Relaxed crystal structures

InZrS2 (P-3m1), relaxed in r2SCAN+rVV10:
{"group": "P-3m1", "cell": {"a": 3.587, "c": 8.159}, "sites": [["In", "1a", 0, 0, 0], ["Zr", "1b", 0, 0, 0.5], ["S", "2d", "1/3", "2/3", 0.3119]]}
